Relaxed point defects in Pb3O4 (P42/mbc)

Each is one defect in a periodic cell, named by the atoms that it adds and removes. Nearby atoms may have rearranged, and its site needn't be the most stable one. Unless it was free, the lattice is the bulk crystal's, which may come from another functional.

One interstitial Ga atom (GaO32Pb24, charge +3), loosely relaxed in r2SCAN:
57
Lattice="0 8.9015 -6.6309 8.9015 0 -6.6309 -8.9015 0 -6.6309" pbc="T T T"
Pb 1.425 7.6 -16.648
O -3.183 8.078 -16.566
Pb 0.073 4.466 -14.905
O -1.478 5.986 -14.913
O 2.794 7.603 -14.86
Pb -4.4 8.806 -14.903
Pb 1.34 1.509 -13.269
O -0.737 3.227 -13.262
O -3.563 7.651 -13.252
O 5.228 7.722 -13.258
Pb -5.774 5.823 -13.246
O 0.751 5.788 -13.232
Pb 3.104 6.099 -13.25
Pb -1.223 7.301 -13.232
O 7.261 5.812 -11.65
O -2.904 1.541 -11.605
O 1.638 2.993 -11.64
Pb 0.055 4.443 -11.59
O -1.541 5.919 -11.619
O -5.934 7.316 -11.594
O 2.825 7.578 -11.619
Pb -4.398 8.808 -11.595
Pb -1.355 1.254 -10.082
O 3.385 0.893 -10.027
Pb -5.919 3.209 -10.016
O -1.189 3.559 -9.989
O -7.702 5.278 -9.976
Pb 2.991 3.21 -9.885
O 7.706 3.578 -9.856
O 1.195 5.274 -9.906
Pb -3.02 5.728 -9.947
Pb 5.89 5.725 -9.895
Pb 1.43 7.594 -9.857
O -3.187 8.075 -9.936
Pb 4.47 0.043 -8.301
O 5.971 1.559 -8.267
O 1.439 2.817 -8.312
Pb -0.049 4.372 -8.299
O 2.958 7.319 -8.264
O -7.22 3.041 -8.213
O -1.602 5.843 -8.235
O -2.637 1.407 -8.049
O -5.131 1.224 -6.614
Ga -1.434 1.266 -6.607
O 3.648 1.314 -6.606
Pb 1.485 1.365 -6.63
Pb -3.636 3.072 -6.623
O -1.022 3.107 -6.621
Pb 5.809 3.057 -6.611
O 0.782 5.485 -6.61
Pb -1.335 7.347 -6.61
O -2.638 1.423 -5.168
Pb 4.478 0.039 -4.935
O 1.39 2.78 -4.907
Pb -0.063 4.366 -4.934
O 3.388 0.894 -3.204
Pb -1.359 1.275 -3.133

One interstitial Ga atom (GaO32Pb24, charge +1), loosely relaxed in r2SCAN:
57
Lattice="0 8.9015 -6.6309 8.9015 0 -6.6309 -8.9015 0 -6.6309" pbc="T T T"
Pb 1.456 7.544 -16.561
O -3.167 8.026 -16.485
Pb -0.012 4.339 -14.936
O 3.003 7.425 -14.943
Pb -4.405 8.829 -14.887
O -1.718 5.648 -14.834
Pb -1.185 7.279 -13.392
O 0.829 5.633 -13.343
Pb 1.224 1.47 -13.175
O -0.705 3.158 -13.184
Pb -5.715 5.876 -13.222
Pb 3.143 6.013 -13.248
O -3.586 7.716 -13.192
O 5.338 7.656 -13.233
O 1.746 3.054 -11.657
O -2.727 1.398 -11.586
Pb 0.097 4.461 -11.595
O -6.023 7.409 -11.632
O 2.901 7.487 -11.609
Pb 4.567 8.876 -11.552
O -1.343 6.058 -11.539
O 7.575 6.134 -11.464
Pb -5.985 3.147 -10.016
O -1.208 3.596 -10.011
O 7.687 3.571 -9.997
Pb 5.931 5.662 -10.032
Pb -2.941 5.797 -10.025
O -3.18 8.139 -9.997
O 3.325 0.877 -9.916
Pb -1.341 1.283 -9.875
O -7.673 5.207 -9.932
O 1.235 5.245 -9.872
Pb 1.467 7.576 -9.88
Pb 2.922 3.199 -9.742
O -7.436 2.775 -8.355
Pb 4.556 0.019 -8.272
O 1.225 2.718 -8.333
Pb -0.116 4.412 -8.281
O -1.523 6.023 -8.329
O 2.979 7.31 -8.27
O 6.119 1.499 -8.246
O -2.818 1.548 -8.04
O -5.293 1.206 -6.655
Pb -3.869 3.117 -6.683
O 0.857 5.523 -6.662
Pb 1.472 1.206 -6.622
O 3.849 1.261 -6.585
O -1.315 3.504 -6.601
Pb -1.245 7.477 -6.636
Ga -1.457 1.489 -6.483
Pb 5.83 2.942 -6.548
O -2.979 1.685 -5.112
Pb -4.474 0.01 -4.953
O 1.415 2.815 -5.015
Pb -0.026 4.429 -4.994
O 3.389 0.841 -3.271
Pb -1.396 1.262 -3.325

One interstitial Ga atom (GaO32Pb24, charge +2, atomic moments summing to 0.8 μB), relaxed in r2SCAN:
57
Lattice="0 8.9015 -6.6309 8.9015 0 -6.6309 -8.9015 0 -6.6309" pbc="T T T"
Pb 1.434 7.554 -16.585
O -3.17 8.052 -16.512
Pb 0.001 4.365 -14.921
O 2.929 7.499 -14.912
Pb -4.408 8.814 -14.899
O -1.674 5.724 -14.823
O 0.802 5.686 -13.329
Pb 3.13 6.04 -13.259
Pb -1.193 7.293 -13.344
Pb 1.249 1.485 -13.171
O -0.719 3.181 -13.182
Pb -5.733 5.843 -13.234
O -3.586 7.694 -13.216
O 5.303 7.688 -13.235
O 1.753 3.077 -11.676
O -2.83 1.48 -11.586
Pb 0.105 4.474 -11.591
O -6.002 7.364 -11.617
O 2.863 7.529 -11.632
Pb -4.446 8.85 -11.583
O -1.368 6.047 -11.535
O 7.506 6.052 -11.51
O 3.375 0.897 -9.972
Pb -1.362 1.292 -9.972
Pb -5.964 3.167 -9.978
O -1.192 3.597 -10.013
O 7.686 3.566 -9.958
Pb -2.952 5.749 -10.003
Pb 5.917 5.689 -9.995
O -3.171 8.108 -9.972
O -7.68 5.228 -9.919
O 1.238 5.261 -9.877
Pb 1.454 7.588 -9.876
Pb 2.955 3.217 -9.784
Pb 4.534 0.025 -8.291
O 1.304 2.739 -8.337
O -7.417 2.81 -8.323
Pb -0.078 4.39 -8.289
O -1.571 5.919 -8.267
O 2.972 7.304 -8.271
O 6.094 1.503 -8.245
O -2.775 1.535 -8.049
O -5.243 1.205 -6.638
Pb 1.507 1.28 -6.608
O 3.768 1.282 -6.615
Ga -1.517 1.455 -6.577
Pb 5.824 2.996 -6.589
Pb -3.868 3.091 -6.638
O -1.178 3.331 -6.598
O 0.838 5.5 -6.646
Pb -1.276 7.429 -6.64
O -2.838 1.57 -5.166
O 1.442 2.829 -4.975
Pb -0.02 4.411 -4.961
Pb 4.529 0.001 -4.928
Pb -1.381 1.256 -3.265
O 3.378 0.849 -3.246
